Relaxed surfaces of RuW2Te4 (P-1)

Miller indices refer to the conventional cell with roughly a = 7.0 Å, b = 7.0 Å, c = 7.0 Å, alpha = 93.2°, beta = 93.2°, gamma = 93.2°. A slab's termination, or an adsorbate's site, needn't be the most stable one. Unless it was free, the lattice is the bulk crystal's, which may come from another functional.

A (001) slab (4 Ru, 16 Te and 8 W atoms), relaxed in r2SCAN+rVV10:
28
Lattice="7.0304 0 0 0.5601 7.0133 0 0 0 27.4653" pbc="T T F"
Te 2.761 2.162 7.335
Te 1.807 5.695 8.039
Te 6.167 2.754 8.411
Ru 3.982 4.245 8.415
Te 5.396 6.307 9.242
W 1.693 3.415 9.53
W 3.922 1.925 9.799
W 2.987 5.525 10.512
W 5.24 4.031 10.787
Te 1.526 1.134 11.028
Te 0.747 4.702 11.834
Ru 2.939 3.189 11.986
Te 5.166 1.735 12.223
Te 4.232 5.409 12.931
Te 2.162 2.43 14.534
Te 1.228 6.104 15.242
Ru 3.455 4.651 15.479
Te 5.647 3.138 15.631
Te 4.868 6.706 16.437
W 1.154 3.809 16.678
W 3.407 2.315 16.953
W 2.472 5.915 17.667
W 4.701 4.425 17.936
Te 0.998 1.533 18.224
Ru 2.412 3.595 19.05
Te 7.257 5.086 19.055
Te 4.587 2.144 19.427
Te 3.633 5.677 20.13

A (010) slab (4 Ru, 16 Te and 8 W atoms), relaxed in r2SCAN+rVV10:
28
Lattice="7.0356 0 0 0.3642 7.1865 0 0 0 26.9913" pbc="T T F"
Te 2.732 2.16 7.284
Te 1.609 5.843 7.974
Te 6.145 2.916 8.297
W 3.85 4.391 8.314
Te 5.164 6.63 9.115
W 1.672 3.505 9.42
Ru 3.981 2.037 9.659
Ru 2.844 5.794 10.348
W 5.171 4.306 10.594
Te 1.681 1.187 10.844
Te 0.691 4.925 11.66
W 2.982 3.423 11.784
Te 5.261 1.969 11.999
Te 4.19 5.819 12.643
Te 2.091 2.595 14.349
Te 1.019 6.444 14.993
W 3.299 4.991 15.207
Te 5.59 3.488 15.331
Te 4.235 0.041 16.147
W 1.11 4.108 16.398
Ru 3.437 2.619 16.643
Ru 2.3 6.377 17.332
W 4.608 4.909 17.571
Te 1.116 1.783 17.877
W 2.431 4.023 18.677
Te 7.171 5.497 18.694
Te 4.671 2.571 19.017
Te 3.548 6.254 19.707

A (100) slab (4 Ru, 16 Te and 8 W atoms), relaxed in r2SCAN+rVV10:
28
Lattice="7.0304 0 0 -0.5982 7.1708 0 0 0 27.0104" pbc="T T F"
Te 4.687 2.699 7.284
Te 1.227 1.413 7.882
W 2.442 3.793 8.316
Te 3.654 6.223 8.422
Te 0.182 5.051 9.072
Ru 3.454 1.543 9.369
W 4.664 3.983 9.727
W 1.158 2.699 10.287
Ru 2.365 5.17 10.638
Te 5.635 1.616 10.882
Te 2.173 0.474 11.537
W 3.398 2.904 11.778
Te 4.605 5.337 12.076
Te 0.972 4.092 12.638
Te 4.34 2.271 14.372
Te 0.707 1.026 14.934
W 1.914 3.459 15.232
Te 3.139 5.888 15.474
Te -0.323 4.746 16.129
Ru 2.947 1.193 16.372
W 4.154 3.664 16.724
W 0.648 2.38 17.283
Ru 1.858 4.82 17.641
Te 5.13 1.311 17.939
Te 1.658 0.14 18.589
W 2.87 2.57 18.694
Te 4.085 4.95 19.128
Te 0.625 3.664 19.727

A (011) slab (6 Ru, 24 Te and 12 W atoms), relaxed in r2SCAN+rVV10:
42
Lattice="7.0356 0 0 -0.1955 10.4679 0 0 0 29.8994" pbc="T T F"
Te 1.061 10.455 7.363
Te 4.696 1.369 7.703
W 3.307 9.565 8.59
Ru 2.505 1.42 9.223
Te 2.176 7.22 9.31
Te 5.593 8.466 9.57
W 1.097 9.636 9.995
W 4.825 0.561 10.327
Te 0.335 1.763 10.673
Te 3.809 3.101 10.783
Ru 3.417 8.739 11.156
W 2.606 0.713 11.82
Te 0.65 5.1 12.17
Te 4.219 6.461 12.506
Te 1.108 8.887 12.607
Te 4.699 10.257 12.942
W 2.931 4.167 13.299
Ru 1.917 6.615 13.955
Te 1.734 1.816 14.251
Te 5.231 3.14 14.386
W 0.746 4.31 14.782
W 4.246 5.674 15.118
Te 6.797 6.844 15.513
Te 3.258 8.168 15.648
Ru 3.075 3.369 15.944
W 2.062 5.817 16.6
Te 0.098 10.195 16.957
Te 3.885 1.097 17.293
Te 0.773 3.523 17.394
Te 4.343 4.884 17.73
W 2.387 9.271 18.079
Ru 1.576 1.245 18.743
Te 1.184 6.883 19.117
Te 4.657 8.221 19.226
W 0.167 9.423 19.573
W 3.896 0.348 19.904
Te 6.435 1.518 20.329
Te 2.817 2.764 20.589
Ru 2.488 8.564 20.676
W 1.685 0.419 21.309
Te 0.297 8.615 22.196
Te 3.736 9.997 22.536
